Relaxed surfaces of BCuS2 (Pmc21)

Miller indices refer to the conventional cell with roughly a = 3.2 Å, b = 6.2 Å, c = 5.6 Å. A slab's termination, or an adsorbate's site, needn't be the most stable one. Unless it was free, the lattice is the bulk crystal's, which may come from another functional.

A (110) slab (8 B, 8 Cu and 16 S atoms), relaxed in r2SCAN:
32
Lattice="5.6409 0 0 0 6.9965 0 0 0 23.8348" pbc="T T F"
S 5.24 6.68 7.066
S 0.073 3.554 7.153
Cu 1.695 6.961 7.613
B 1.807 3.55 7.729
S 2.851 5.046 7.659
B 4.851 5.101 7.978
Cu 4.785 1.651 8.074
S 2.556 1.911 8.262
Cu 1.923 5.384 9.806
S 5.318 5.187 9.923
S 0.021 2.056 10.147
B 1.977 2.009 10.161
Cu 4.732 0.129 10.92
S 2.833 3.569 10.859
B 4.807 3.577 10.91
S 2.51 0.313 11.006
S 5.33 3.705 12.829
B 1.987 0.441 12.925
Cu 1.911 3.889 12.915
S 0.012 0.449 12.976
S 2.841 1.962 13.687
B 4.798 2.009 13.674
S 2.498 5.828 13.912
Cu 4.744 5.631 14.029
S 5.377 2.107 15.572
Cu 1.965 2.367 15.761
B 2.03 5.913 15.857
B 4.627 0.468 16.106
Cu 4.515 4.053 16.222
S 0.03 5.969 16.176
S 2.893 0.464 16.682
S 2.42 4.334 16.769

A (120) slab (10 B, 10 Cu and 20 S atoms), relaxed in r2SCAN:
40
Lattice="5.6409 0 0 0 8.9561 0 0 0 24.3506" pbc="T T F"
S 0.104 6.365 6.972
S 2.44 4.326 7.515
Cu 4.597 4.595 7.609
B 1.826 6.089 7.577
S 5.253 0.34 7.914
S 2.869 7.539 7.944
B 4.86 7.515 8.283
Cu 1.715 0.393 8.492
S 0.008 3.896 9.419
B 1.97 3.87 9.384
Cu 4.767 1.78 9.55
S 2.552 2.025 9.719
Cu 1.926 7.165 10.08
S 5.325 6.954 10.161
S 2.828 5.132 10.552
B 4.801 5.113 10.628
B 2.007 1.549 11.549
S 0.051 1.57 11.607
Cu 4.738 8.459 11.741
S 2.515 8.604 11.85
S 5.335 4.654 12.501
Cu 1.918 4.799 12.61
S 2.871 2.732 12.743
B 4.828 2.753 12.802
B 1.98 8.146 13.722
S 0.007 8.126 13.799
S 2.504 6.304 14.19
Cu 4.747 6.093 14.27
S 5.373 2.278 14.631
Cu 1.946 2.522 14.801
S 2.829 0.407 14.932
B 4.791 0.432 14.967
Cu 4.536 3.91 15.858
B 2.039 5.743 16.067
S 2.433 3.963 16.437
S 0.049 5.719 16.407
Cu 1.776 8.663 16.741
B 4.647 7.17 16.774
S 5.261 8.933 16.835
S 2.924 6.894 17.379
